Relaxed surfaces of BaSrCoN2 (C2/m)

Miller indices refer to the conventional cell with roughly a = 12.1 Å, b = 5.3 Å, c = 7.8 Å, beta = 127.3°. A slab's termination, or an adsorbate's site, needn't be the most stable one. Unless it was free, the lattice is the bulk crystal's, which may come from another functional.

A (20-1) slab (8 Ba, 8 Co, 16 N and 8 Sr atoms, net moment 0.5 μB), relaxed in r2SCAN:
40
Lattice="5.3409 0 0 0 12.4084 0 0 0 25.8528" pbc="T T F"
Ba 2.67 11.908 7.849
Ba 0 5.688 7.871
N 2.67 1.916 8.733
N 2.67 5.461 8.748
N 0 8.114 8.73
N 0 11.66 8.747
Sr 0 1.777 8.77
Sr 2.67 7.986 8.782
Co 2.67 3.691 9.189
Co 0 9.893 9.188
Co 2.67 5.573 10.67
Co 0 11.775 10.664
Sr 2.67 1.362 11.16
N 2.67 3.858 11.235
Sr 0 7.568 11.165
N 0 10.06 11.232
N 0 1.091 11.256
N 2.67 7.3 11.258
Ba 0 3.814 12.005
Ba 2.67 10.026 12.006
Ba 0 0.274 13.847
Ba 2.67 6.486 13.848
N 2.67 0.24 14.621
N 0 3 14.595
N 0 6.442 14.618
N 2.67 9.209 14.597
Sr 2.67 2.732 14.688
Sr 0 8.938 14.693
Co 0 4.727 15.183
Co 2.67 10.933 15.189
Co 2.67 0.407 16.665
Co 0 6.609 16.663
N 2.67 2.186 17.123
Sr 0 2.314 17.071
N 0 4.839 17.104
N 0 8.384 17.12
Sr 2.67 8.522 17.083
N 2.67 11.048 17.106
Ba 2.67 4.612 17.982
Ba 0 10.8 18.004

A (100) slab (8 Ba, 8 Co, 16 N and 8 Sr atoms), relaxed in r2SCAN:
40
Lattice="5.3409 0 0 0 7.8919 0 0 0 34.1168" pbc="T T F"
Ba 2.67 5.562 8.151
N 0 5.715 8.771
Sr 0 3.073 9.097
Co 0 7.43 9.169
N 2.67 3.329 9.538
Sr 2.67 0.945 10.323
N 0 0.803 10.439
Co 2.67 3.807 11.254
Ba 0 5.925 11.615
N 2.67 5.347 12.194
N 2.67 2.488 12.546
Ba 0 1.805 12.916
Co 2.67 4.013 13.573
Sr 2.67 7.017 14.059
N 0 7.284 14.185
N 2.67 4.701 15.235
Sr 0 4.991 15.312
Co 0 0.091 15.866
Ba 2.67 2.209 16.343
N 0 1.596 16.884
N 0 6.551 17.234
Ba 2.67 5.938 17.775
Co 0 0.163 18.252
Sr 0 3.156 18.806
N 2.67 3.446 18.883
N 0 0.862 19.933
Sr 2.67 1.13 20.058
Co 2.67 4.134 20.545
Ba 0 6.341 21.202
N 2.67 5.658 21.573
N 2.67 2.799 21.924
Ba 0 2.221 22.503
Co 2.67 4.339 22.865
N 0 7.343 23.679
Sr 2.67 7.201 23.795
N 2.67 4.817 24.58
Co 0 0.716 24.949
Sr 0 5.073 25.021
N 0 2.431 25.347
Ba 2.67 2.585 25.967

A (11-1) slab (12 Ba, 12 Co, 24 N and 12 Sr atoms), relaxed in r2SCAN:
60
Lattice="9.3645 0 0 -0.2131 9.5269 0 0 0 28.007" pbc="T T F"
Sr 7.689 0.407 8.026
Sr 2.899 5.31 7.964
Ba 8.531 4.513 8.571
Ba 3.772 9.09 8.578
N 4.739 3.994 8.971
N -0.137 8.757 9.189
N 1.8 3.536 9.339
N 6.263 8.255 9.415
Co 5.801 2.724 9.615
Co 3.461 2.905 9.631
Co 0.964 7.486 9.754
Co 7.913 7.606 9.758
N 7.527 2.264 9.85
N 2.719 7.022 9.937
N 4.302 1.484 10.389
N 8.878 6.117 10.522
Ba 0.758 1.415 10.604
Ba 5.264 6.118 10.653
Sr 6.46 0.418 11.353
Sr 1.631 5.117 11.385
Sr 7.678 3.751 12.267
Sr 2.863 8.424 12.315
Ba 4.078 2.723 12.961
Ba 8.602 7.465 12.953
N 0.298 2.491 13.126
N 4.827 7.16 13.215
N 6.596 1.82 13.612
N 1.784 6.543 13.674
Co 1.307 1.242 13.98
Co 8.306 1.287 13.954
Co 3.482 5.972 14.027
Co 5.848 5.927 14.053
N 3.004 0.671 14.333
N 7.558 5.393 14.395
N 9.327 0.053 14.792
N 4.491 4.722 14.881
Ba 0.711 4.49 15.045
Ba 5.339 9.275 15.054
Sr 6.475 3.462 15.74
Sr 1.713 8.316 15.692
Sr 3.158 2.097 16.622
Sr 7.693 6.796 16.654
Ba 8.889 1.095 17.354
Ba 4.031 5.799 17.403
N 5.276 1.097 17.485
N 0.487 5.729 17.618
N 2.07 0.191 18.07
N 6.626 4.949 18.157
Co 6.027 9.134 18.249
Co 3.612 9.255 18.253
Co 1.327 4.308 18.376
Co 8.353 4.489 18.392
N 7.677 8.485 18.592
N 2.989 3.677 18.668
N 4.713 7.983 18.818
N 0.05 3.219 19.036
Ba 5.622 2.7 19.436
Ba 0.804 7.65 19.429
Sr 1.89 1.903 20.043
Sr 6.464 6.806 19.981

A (31-2) slab (16 Ba, 16 Co, 32 N and 16 Sr atoms), relaxed in r2SCAN:
80
Lattice="10.7805 0 0 5.1069 12.2598 0 0 0 28.1911" pbc="T T F"
Sr 2.505 5.087 8.193
Sr 10.449 11.217 8.193
N 4.254 3.524 9.049
N 12.198 9.654 9.05
Ba 5.861 5.671 9.182
Ba 13.804 11.801 9.182
N 6.388 0.84 9.488
N 3.551 6.97 9.488
Co 5.014 1.989 9.6
Co 12.957 8.119 9.6
Ba 10.098 5.775 9.986
Ba 7.261 11.905 9.986
Co 3.007 3.021 10.263
N 12.368 4.142 10.286
Co 10.95 9.151 10.263
N 9.531 10.272 10.286
Sr 7.874 2.551 10.909
Sr 5.038 8.68 10.909
N 3.587 1.532 11.119
N 11.531 7.662 11.119
N 9.418 0.68 11.447
N 6.581 6.81 11.447
Sr 2.709 6.002 11.7
Sr 10.652 12.131 11.7
N 9.136 4.613 12.18
N 6.299 10.743 12.18
Ba 11.26 2.859 12.269
Co 7.608 5.586 12.268
Ba 8.423 8.989 12.269
Co 15.552 11.716 12.268
Ba 4.944 3.35 12.864
Ba 12.888 9.479 12.864
Co 8.505 0.525 13.145
N 7.047 1.639 13.134
Co 5.668 6.654 13.144
N 4.21 7.769 13.134
Sr 2.633 0.27 13.728
Sr 10.577 6.4 13.728
N 6.582 5.363 14.022
N 14.526 11.493 14.022
N 12.316 4.657 14.169
N 9.479 10.787 14.169
Sr 8.321 3.621 14.463
Sr 5.484 9.751 14.463
Co 2.45 3.366 15.047
Co 10.393 9.496 15.047
N 3.908 2.251 15.057
N 11.851 8.381 15.057
Ba 6.01 0.541 15.327
Ba 3.174 6.671 15.327
Ba 10.475 1.031 15.922
Co 11.29 4.434 15.923
Ba 7.638 7.161 15.922
Co 8.453 10.564 15.923
N 9.762 5.407 16.011
N 6.925 11.537 16.011
Sr 5.409 4.019 16.491
Sr 13.352 10.149 16.491
N 1.537 3.21 16.744
N 9.48 9.34 16.744
N 7.367 2.358 17.072
N 4.53 8.488 17.072
Sr 3.08 1.34 17.283
Sr 11.024 7.47 17.283
Co 7.948 0.869 17.928
N 6.53 5.878 17.905
Co 5.111 6.999 17.928
N 14.474 12.008 17.905
Ba 8.8 4.245 18.205
Ba 5.963 10.375 18.205
Co 5.941 1.901 18.591
Co 13.884 8.031 18.591
N 4.567 3.051 18.703
N 12.51 9.18 18.703
Ba 2.257 4.349 19.009
Ba 10.201 10.479 19.009
N 6.7 0.366 19.142
N 3.864 6.496 19.142
Sr 5.613 4.933 19.998
Sr 13.556 11.063 19.998
